Relaxed structures: P63/mmc Mg(10-10) on I4/mcm Cr5B3(112)

6 cells of Mg(10-10) on 2 of Cr5B3(112), with [1-210] along [11-1]; the film is strained by −0.9% and −2.7% in the plane and +1.1% along its normal. The learned potential PET-MAD placed the film on the substrate, for up to three pairs of terminations. DFT then relaxed up to 6 Å on each side of the interface, with the rest of the substrate held and the rest of the film rigid, and the same atoms of each slab alone.

The interface (B48Cr80Mg60), relaxed in r2SCAN+rVV10:
188
Lattice="6.2281 0 0 0 15.2858 0 0 0 38.4" pbc="T T F"
B 4.266 1.076 6.931
B 4.266 2.751 6.93
B 4.266 8.719 6.931
B 4.266 10.394 6.93
Cr 2.36 1.913 7.031
Cr 2.36 9.556 7.031
B 1.188 0.098 7.171
Cr 0.005 1.912 7.22
B 1.188 3.731 7.174
B 1.188 7.741 7.171
Cr 0.005 9.555 7.22
B 1.188 11.374 7.174
B 4.806 5.733 7.648
B 4.806 13.376 7.648
Cr 3.174 4.392 7.779
Cr 3.174 7.074 7.781
Cr 3.174 12.035 7.779
Cr 3.174 14.717 7.781
Cr 0.836 5.734 8.009
Cr 0.836 13.377 8.009
Cr 5.489 3.856 8.263
Cr 5.489 7.611 8.261
Cr 5.489 11.499 8.263
Cr 5.489 15.254 8.261
Cr 3.937 1.911 8.91
Cr 3.937 9.554 8.91
Cr 1.57 0.623 9.168
Cr 1.569 3.197 9.167
Cr 1.57 8.266 9.168
Cr 1.569 10.84 9.167
B 6.052 1.911 9.269
B 6.052 9.554 9.269
Cr 4.668 5.732 9.8
Cr 4.668 13.375 9.8
B 3.522 3.832 9.927
B 0.379 4.83 9.913
B 0.379 6.633 9.913
B 3.522 7.633 9.927
B 3.522 11.475 9.927
B 0.379 12.473 9.913
B 0.379 14.276 9.913
B 3.522 15.276 9.927
Cr 2.344 5.733 10.08
Cr 2.344 13.376 10.08
B 0.915 1.911 10.694
B 0.915 9.554 10.694
Cr 5.463 0.575 10.803
Cr 5.462 3.245 10.804
Cr 5.463 8.218 10.803
Cr 5.462 10.888 10.804
Cr 3.075 1.912 11.056
Cr 3.075 9.555 11.056
Cr 1.541 3.83 11.463
Cr 1.541 7.636 11.464
Cr 1.541 11.473 11.463
Cr 1.541 15.278 11.464
Cr 0.034 5.732 11.854
Cr 0.034 13.375 11.854
Cr 3.847 4.422 12.071
Cr 3.847 7.042 12.071
Cr 3.847 12.065 12.071
Cr 3.847 14.685 12.071
B 2.157 5.732 12.241
B 2.157 13.375 12.241
Cr 0.771 1.911 12.802
Cr 0.771 9.554 12.802
B 5.825 0 12.954
B 2.711 1.009 12.954
B 2.711 2.813 12.954
B 5.825 3.821 12.954
B 5.825 7.643 12.954
B 2.711 8.652 12.954
B 2.711 10.456 12.954
B 5.825 11.464 12.954
Cr 4.646 1.911 13.133
Cr 4.649 9.554 13.096
B 3.268 5.727 13.657
B 3.268 13.381 13.657
Cr 1.571 4.423 13.844
Cr 1.569 7.039 13.826
Cr 1.569 12.068 13.826
Cr 1.571 14.684 13.845
Cr 5.388 5.728 14.066
Cr 5.387 13.379 14.066
Cr 3.885 0.001 14.494
Cr 3.885 3.821 14.494
Cr 3.89 7.643 14.451
Cr 3.89 11.464 14.451
Cr 2.355 9.554 14.841
Cr 2.371 1.911 14.888
Cr 6.179 0.591 15.133
Cr 6.179 3.231 15.133
Cr 6.184 8.259 15.097
Cr 6.184 10.849 15.097
B 4.503 1.911 15.33
B 4.504 9.554 15.252
Cr 3.103 5.74 15.785
Cr 3.103 13.367 15.785
B 1.911 7.62 15.926
B 1.911 11.487 15.926
B 1.926 3.829 15.971
B 5.055 4.848 16.029
B 5.053 6.659 15.981
B 5.053 12.448 15.981
B 5.055 14.259 16.029
B 1.925 15.279 15.972
Cr 0.733 5.753 16.1
Cr 0.732 13.354 16.1
Cr 3.855 8.234 16.75
Cr 3.855 10.873 16.75
B 5.57 1.911 16.843
B 5.545 9.554 16.832
Cr 3.919 0.548 16.88
Cr 3.919 3.274 16.88
Cr 1.519 9.554 16.928
Cr 1.44 1.911 16.996
Cr 0.102 3.871 17.526
Cr 0.048 7.674 17.514
Cr 0.048 11.434 17.514
Cr 0.101 15.237 17.526
Cr 2.373 4.663 17.937
Cr 4.678 5.874 17.853
Cr 4.678 13.233 17.853
Cr 2.373 14.445 17.938
Cr 2.236 7.082 17.978
Cr 2.235 12.025 17.978
B 0.585 5.768 18.308
B 0.585 13.34 18.308
Mg 4.399 9.554 19.111
Mg 5.733 1.911 19.216
Mg 2.724 1.911 19.268
Mg 1.377 9.554 19.54
Mg 4.316 4.265 19.933
Mg 4.316 14.843 19.933
Mg 1.093 4.239 20.191
Mg 1.093 14.869 20.191
Mg 6.071 7.021 20.274
Mg 6.071 12.087 20.274
Mg 3.015 6.877 20.54
Mg 3.015 12.231 20.539
Mg 4.324 1.911 22.177
Mg 5.833 9.554 22.169
Mg 2.78 9.554 22.272
Mg 2.748 4.501 22.618
Mg 5.807 4.563 22.611
Mg 5.807 14.545 22.611
Mg 2.748 14.606 22.618
Mg 1.163 1.911 23.118
Mg 1.214 7.08 23.275
Mg 1.214 12.028 23.275
Mg 4.328 7.089 23.356
Mg 4.328 12.019 23.356
Mg 1.18 4.459 25.216
Mg 4.294 4.459 25.216
Mg 1.18 9.554 25.216
Mg 4.294 9.554 25.216
Mg 1.18 14.649 25.216
Mg 4.294 14.649 25.216
Mg 2.737 1.911 26.15
Mg 5.851 1.911 26.15
Mg 2.737 7.006 26.15
Mg 5.851 7.006 26.15
Mg 2.737 12.102 26.15
Mg 5.851 12.102 26.15
Mg 2.734 4.459 27.99
Mg 5.848 4.459 27.99
Mg 2.734 9.555 27.99
Mg 5.848 9.555 27.99
Mg 2.734 14.65 27.99
Mg 5.848 14.65 27.99
Mg 1.176 1.91 28.89
Mg 4.29 1.91 28.89
Mg 1.176 7.005 28.89
Mg 4.29 7.005 28.89
Mg 1.176 12.101 28.89
Mg 4.29 12.101 28.89
Mg 1.174 4.458 30.784
Mg 4.288 4.458 30.784
Mg 1.174 9.553 30.784
Mg 4.288 9.553 30.784
Mg 1.174 14.648 30.784
Mg 4.288 14.648 30.784
Mg 2.731 1.91 31.617
Mg 5.845 1.91 31.617
Mg 2.731 7.005 31.617
Mg 5.845 7.005 31.617
Mg 2.731 12.101 31.617
Mg 5.845 12.101 31.617

The strained slab of P63/mmc Mg(10-10) alone (Mg60), relaxed in r2SCAN+rVV10:
60
Lattice="6.2281 0 0 0 15.2858 0 0 0 25.6" pbc="T T F"
Mg 1.169 4.461 6.734
Mg 4.283 4.461 6.734
Mg 1.169 9.556 6.734
Mg 4.283 9.556 6.734
Mg 1.169 14.651 6.734
Mg 4.283 14.651 6.734
Mg 2.726 1.913 7.602
Mg 5.84 1.913 7.602
Mg 2.726 7.008 7.602
Mg 5.84 7.008 7.602
Mg 2.726 12.104 7.602
Mg 5.84 12.104 7.602
Mg 2.727 4.461 9.527
Mg 5.841 4.461 9.527
Mg 2.727 9.556 9.527
Mg 5.841 9.556 9.527
Mg 2.727 14.651 9.527
Mg 5.841 14.651 9.527
Mg 1.169 1.913 10.444
Mg 4.284 1.913 10.444
Mg 1.169 7.008 10.444
Mg 4.284 7.008 10.444
Mg 1.169 12.104 10.444
Mg 4.284 12.104 10.444
Mg 1.17 4.461 12.332
Mg 4.284 4.461 12.332
Mg 1.17 9.556 12.332
Mg 4.284 9.556 12.332
Mg 1.17 14.651 12.332
Mg 4.284 14.651 12.332
Mg 2.727 1.913 13.266
Mg 5.841 1.913 13.266
Mg 2.727 7.008 13.266
Mg 5.841 7.008 13.266
Mg 2.727 12.104 13.266
Mg 5.841 12.104 13.266
Mg 2.724 4.461 15.106
Mg 5.838 4.461 15.106
Mg 2.724 9.557 15.106
Mg 5.838 9.557 15.106
Mg 2.724 14.652 15.106
Mg 5.838 14.652 15.106
Mg 1.166 1.912 16.006
Mg 4.28 1.912 16.006
Mg 1.166 7.007 16.006
Mg 4.28 7.007 16.006
Mg 1.166 12.102 16.006
Mg 4.28 12.102 16.006
Mg 1.164 4.46 17.9
Mg 4.278 4.46 17.9
Mg 1.164 9.555 17.9
Mg 4.278 9.555 17.9
Mg 1.164 14.65 17.9
Mg 4.278 14.65 17.9
Mg 2.721 1.912 18.733
Mg 5.835 1.912 18.733
Mg 2.721 7.007 18.733
Mg 5.835 7.007 18.733
Mg 2.721 12.102 18.733
Mg 5.835 12.102 18.733

The interface (B48Cr80Mg60), relaxed in r2SCAN+rVV10:
188
Lattice="6.2281 0 0 0 15.2858 0 0 0 38.4" pbc="T T F"
B 2.558 1.91 6.881
B 2.558 9.553 6.881
Cr 0.762 0.754 7.245
Cr 0.762 3.066 7.244
Cr 0.762 8.397 7.245
Cr 0.762 10.709 7.244
Cr 4.696 1.914 7.38
Cr 4.696 9.557 7.38
Cr 2.989 0.036 7.743
Cr 2.985 3.787 7.744
Cr 2.989 7.679 7.743
Cr 2.985 11.43 7.744
Cr 1.564 5.731 8.146
Cr 1.564 13.374 8.146
B 3.757 5.733 8.324
B 3.757 13.376 8.324
Cr 5.437 4.384 8.367
Cr 5.438 7.082 8.364
Cr 5.437 12.027 8.367
Cr 5.438 14.725 8.364
Cr 2.357 1.91 9.062
Cr 2.357 9.553 9.062
B 1.153 0.01 9.228
B 4.277 1.006 9.211
B 4.276 2.817 9.211
B 1.153 3.811 9.226
B 1.153 7.653 9.228
B 4.277 8.648 9.211
B 4.276 10.46 9.211
B 1.153 11.453 9.226
Cr 6.21 1.912 9.404
Cr 6.21 9.555 9.404
B 4.809 5.733 9.886
B 4.809 13.376 9.886
Cr 3.122 4.441 10.05
Cr 3.122 7.024 10.051
Cr 3.122 12.084 10.05
Cr 3.122 14.667 10.051
Cr 0.743 5.733 10.28
Cr 0.743 13.376 10.28
Cr 5.431 3.829 10.706
Cr 5.431 7.638 10.705
Cr 5.431 11.472 10.706
Cr 5.431 15.281 10.705
Cr 3.929 1.911 11.118
Cr 3.929 9.554 11.118
Cr 1.514 0.599 11.335
Cr 1.515 3.222 11.335
Cr 1.514 8.242 11.335
Cr 1.515 10.864 11.335
B 6.048 1.911 11.515
B 6.048 9.554 11.515
Cr 4.654 5.732 12.055
Cr 4.654 13.375 12.055
B 3.48 0 12.206
B 3.48 3.821 12.206
B 0.366 4.83 12.206
B 0.366 6.634 12.206
B 3.48 7.643 12.206
B 3.48 11.464 12.206
B 0.366 12.473 12.206
B 0.366 14.277 12.206
Cr 2.307 5.732 12.358
Cr 2.307 13.375 12.358
B 0.92 1.911 12.919
B 0.92 9.554 12.919
Cr 5.458 0.601 13.089
Cr 5.458 3.221 13.089
Cr 5.458 8.243 13.089
Cr 5.458 10.864 13.089
Cr 3.043 1.911 13.306
Cr 3.043 9.554 13.306
Cr 1.537 0.002 13.7
Cr 1.536 3.818 13.7
Cr 1.537 7.65 13.704
Cr 1.536 11.457 13.705
Cr 0.03 5.736 14.113
Cr 0.03 13.372 14.113
Cr 3.848 4.402 14.366
Cr 3.85 7.068 14.372
Cr 3.849 12.037 14.371
Cr 3.849 14.704 14.368
B 2.172 5.736 14.478
B 2.172 13.37 14.479
Cr 0.763 1.909 15.068
Cr 0.765 9.552 15.076
B 5.812 0.008 15.227
B 2.699 2.802 15.249
B 5.812 3.813 15.218
B 5.814 7.655 15.237
B 5.813 11.451 15.231
B 2.699 1.014 15.251
B 2.7 8.659 15.265
B 2.7 10.443 15.264
Cr 4.628 1.908 15.358
Cr 4.628 9.551 15.372
B 3.28 5.733 15.903
B 3.28 13.371 15.903
Cr 1.56 4.438 16.025
Cr 1.562 7.026 16.041
Cr 1.563 12.077 16.039
Cr 1.56 14.666 16.029
Cr 5.41 5.733 16.31
Cr 5.41 13.373 16.311
Cr 3.863 0 16.808
Cr 3.86 3.816 16.8
Cr 3.863 7.642 16.827
Cr 3.861 11.459 16.82
Cr 2.317 1.908 17.195
Cr 2.322 9.551 17.231
Cr 6.142 0.606 17.295
Cr 6.138 3.214 17.271
Cr 6.136 8.241 17.32
Cr 6.134 10.862 17.301
B 4.486 1.907 17.515
B 4.482 9.55 17.54
B 1.939 3.905 17.999
Cr 3.18 5.715 17.976
B 1.928 7.53 18.02
B 1.931 11.564 18.021
Cr 3.18 13.379 17.975
B 1.934 15.191 18.001
Cr 0.76 5.704 18.225
Cr 0.76 13.379 18.225
B 5.107 4.84 18.268
B 5.11 6.59 18.286
B 5.108 12.498 18.274
B 5.108 14.249 18.28
Mg 3.746 0.505 19.503
Mg 3.755 3.27 19.481
Mg 3.713 8.102 19.549
Mg 3.722 10.956 19.531
Mg 0.611 0.439 19.908
Mg 0.626 3.238 19.85
Mg 0.63 10.945 19.935
Mg 0.622 8.036 19.966
Mg 5.159 5.616 20.54
Mg 5.152 13.395 20.537
Mg 2.116 5.526 20.642
Mg 2.124 13.456 20.634
Mg 2.684 1.887 22.086
Mg 4.928 9.509 22.155
Mg 5.779 1.886 22.288
Mg 3.283 7.107 22.664
Mg 3.292 11.911 22.671
Mg 0.156 6.968 22.763
Mg 0.165 12.046 22.752
Mg 4.409 4.383 23.305
Mg 1.689 9.508 23.258
Mg 4.411 14.652 23.289
Mg 1.32 4.31 23.379
Mg 1.32 14.722 23.358
Mg 1.629 1.874 25.295
Mg 4.742 1.874 25.295
Mg 1.629 6.969 25.295
Mg 4.742 6.969 25.295
Mg 1.629 12.065 25.295
Mg 4.742 12.065 25.295
Mg 0.071 4.422 26.229
Mg 3.186 4.422 26.229
Mg 0.071 9.517 26.229
Mg 3.186 9.517 26.229
Mg 0.071 14.612 26.229
Mg 3.186 14.612 26.229
Mg 0.069 1.875 28.068
Mg 3.183 1.875 28.068
Mg 0.069 6.97 28.068
Mg 3.183 6.97 28.068
Mg 0.069 12.065 28.068
Mg 3.183 12.065 28.068
Mg 1.625 4.42 28.969
Mg 4.739 4.42 28.969
Mg 1.625 9.516 28.969
Mg 4.739 9.516 28.969
Mg 1.625 14.611 28.969
Mg 4.739 14.611 28.969
Mg 1.623 1.873 30.863
Mg 4.737 1.873 30.863
Mg 1.623 6.968 30.863
Mg 4.737 6.968 30.863
Mg 1.623 12.063 30.863
Mg 4.737 12.063 30.863
Mg 0.066 4.42 31.696
Mg 3.18 4.42 31.696
Mg 0.066 9.516 31.696
Mg 3.18 9.516 31.696
Mg 0.066 14.611 31.696
Mg 3.18 14.611 31.696

The interface (B48Cr80Mg60), relaxed in r2SCAN+rVV10:
188
Lattice="6.2281 0 0 0 15.2858 0 0 0 38.4" pbc="T T F"
Cr 1.648 5.732 6.872
Cr 1.648 13.375 6.872
Cr 5.505 4.448 6.95
B 3.849 5.733 6.957
Cr 5.503 7.016 6.952
Cr 5.505 12.091 6.95
B 3.849 13.376 6.957
Cr 5.503 14.659 6.952
B 4.306 1.051 7.577
B 4.309 2.771 7.576
B 4.306 8.694 7.577
B 4.309 10.414 7.576
B 1.113 0.047 7.734
B 1.112 3.775 7.735
B 1.113 7.689 7.734
B 1.112 11.418 7.735
Cr 2.353 1.911 7.806
Cr 2.353 9.554 7.806
Cr 0.001 1.911 7.887
Cr 0.001 9.554 7.887
Cr 3.136 4.359 8.394
B 4.806 5.731 8.414
Cr 3.136 7.106 8.396
Cr 3.136 12.002 8.394
B 4.806 13.374 8.414
Cr 3.136 14.749 8.396
Cr 0.792 5.732 8.77
Cr 0.792 13.376 8.77
Cr 5.45 0.008 9.136
Cr 5.45 3.815 9.14
Cr 5.45 7.651 9.136
Cr 5.45 11.457 9.14
Cr 3.948 1.912 9.579
Cr 3.948 9.555 9.579
Cr 1.524 0.603 9.83
Cr 1.525 3.218 9.83
Cr 1.524 8.246 9.83
Cr 1.525 10.861 9.83
B 6.057 1.911 9.984
B 6.057 9.554 9.984
Cr 4.658 5.732 10.528
Cr 4.658 13.375 10.528
B 3.5 3.825 10.638
B 3.501 7.64 10.637
B 3.5 11.468 10.638
B 3.501 15.283 10.637
B 0.371 4.826 10.682
B 0.37 6.637 10.682
B 0.371 12.469 10.682
B 0.37 14.28 10.682
Cr 2.323 5.733 10.82
Cr 2.323 13.376 10.82
B 0.923 1.911 11.399
B 0.923 9.554 11.399
Cr 5.458 0.601 11.557
Cr 5.458 3.221 11.557
Cr 5.458 8.243 11.557
Cr 5.458 10.864 11.557
Cr 3.043 1.911 11.774
Cr 3.043 9.554 11.774
Cr 1.539 0 12.183
Cr 1.539 3.821 12.183
Cr 1.539 7.643 12.183
Cr 1.539 11.464 12.183
Cr 0.034 5.732 12.592
Cr 0.034 13.375 12.592
Cr 3.847 4.422 12.809
Cr 3.847 7.042 12.809
Cr 3.847 12.065 12.809
Cr 3.847 14.685 12.809
B 2.157 5.732 12.98
B 2.157 13.375 12.98
Cr 0.769 1.903 13.552
Cr 0.769 9.561 13.553
B 2.72 0.997 13.698
B 2.722 2.804 13.69
B 5.819 3.82 13.691
B 5.819 7.644 13.692
B 2.722 8.66 13.69
B 2.72 10.467 13.699
B 5.824 11.476 13.714
B 5.824 15.274 13.714
Cr 4.651 1.901 13.865
Cr 4.651 9.563 13.865
B 3.254 5.732 14.383
B 3.266 13.375 14.407
Cr 1.563 4.404 14.511
Cr 1.563 7.061 14.511
Cr 1.562 12.061 14.568
Cr 1.562 14.689 14.568
Cr 5.361 5.732 14.792
Cr 5.397 13.375 14.854
Cr 3.895 3.824 15.215
Cr 3.895 7.64 15.215
Cr 3.892 11.467 15.258
Cr 3.892 15.282 15.258
Cr 2.355 1.892 15.595
Cr 2.355 9.572 15.596
Cr 6.17 3.23 15.825
Cr 6.17 8.234 15.825
Cr 6.177 0.612 15.867
Cr 6.177 10.852 15.868
B 4.492 1.92 16.076
B 4.492 9.544 16.076
Cr 3.103 5.732 16.462
Cr 3.122 13.375 16.493
B 1.972 3.837 16.59
Cr 0.743 5.732 16.575
B 1.972 7.627 16.59
B 1.954 11.502 16.73
B 1.954 15.248 16.73
B 5.036 4.854 16.823
B 5.036 6.61 16.823
Cr 0.729 13.375 16.765
B 5.035 12.483 16.882
B 5.035 14.267 16.882
Cr 3.86 3.296 17.517
Cr 3.86 8.168 17.517
Cr 3.904 0.579 17.597
B 5.543 2.011 17.571
B 5.543 9.452 17.572
Cr 3.904 10.884 17.597
Cr 1.429 1.95 17.691
Cr 1.43 9.513 17.692
Cr 0.21 0.105 18.137
Cr 0.439 4.087 18.065
Cr 0.44 7.375 18.065
Cr 0.209 11.358 18.137
Mg 4.314 5.731 19.025
Mg 2.107 13.371 19.17
Mg 5.022 13.374 19.166
Mg 5.423 2.754 19.855
Mg 2.432 3.202 19.924
Mg 2.432 8.255 19.924
Mg 5.423 8.703 19.857
Mg 3.933 0.443 20.535
Mg 0.752 5.729 20.48
Mg 3.935 11.015 20.532
Mg 0.92 0.545 20.753
Mg 0.922 10.91 20.75
Mg 0.688 13.369 22.439
Mg 3.778 13.37 22.384
Mg 0.79 3.191 22.529
Mg 3.923 3.153 22.514
Mg 0.79 8.261 22.529
Mg 3.923 8.297 22.514
Mg 2.38 5.725 23.269
Mg 2.344 0.61 23.435
Mg 5.445 0.609 23.395
Mg 5.474 5.726 23.389
Mg 2.345 10.841 23.434
Mg 5.445 10.842 23.393
Mg 2.339 3.178 25.272
Mg 5.453 3.178 25.272
Mg 2.339 8.273 25.272
Mg 5.453 8.273 25.272
Mg 2.339 13.369 25.272
Mg 5.453 13.369 25.272
Mg 0.782 0.63 26.205
Mg 3.896 0.63 26.205
Mg 0.782 5.726 26.205
Mg 3.896 5.726 26.205
Mg 0.782 10.821 26.205
Mg 3.896 10.821 26.205
Mg 0.779 3.179 28.045
Mg 3.893 3.179 28.045
Mg 0.779 8.274 28.045
Mg 3.893 8.274 28.045
Mg 0.779 13.369 28.045
Mg 3.893 13.369 28.045
Mg 2.336 0.629 28.945
Mg 5.45 0.629 28.945
Mg 2.336 5.725 28.945
Mg 5.45 5.725 28.945
Mg 2.336 10.82 28.945
Mg 5.45 10.82 28.945
Mg 2.333 3.177 30.84
Mg 5.447 3.177 30.84
Mg 2.333 8.272 30.84
Mg 5.447 8.272 30.84
Mg 2.333 13.367 30.84
Mg 5.447 13.367 30.84
Mg 0.776 0.629 31.672
Mg 3.89 0.629 31.672
Mg 0.776 5.725 31.672
Mg 3.89 5.725 31.672
Mg 0.776 10.82 31.672
Mg 3.89 10.82 31.672
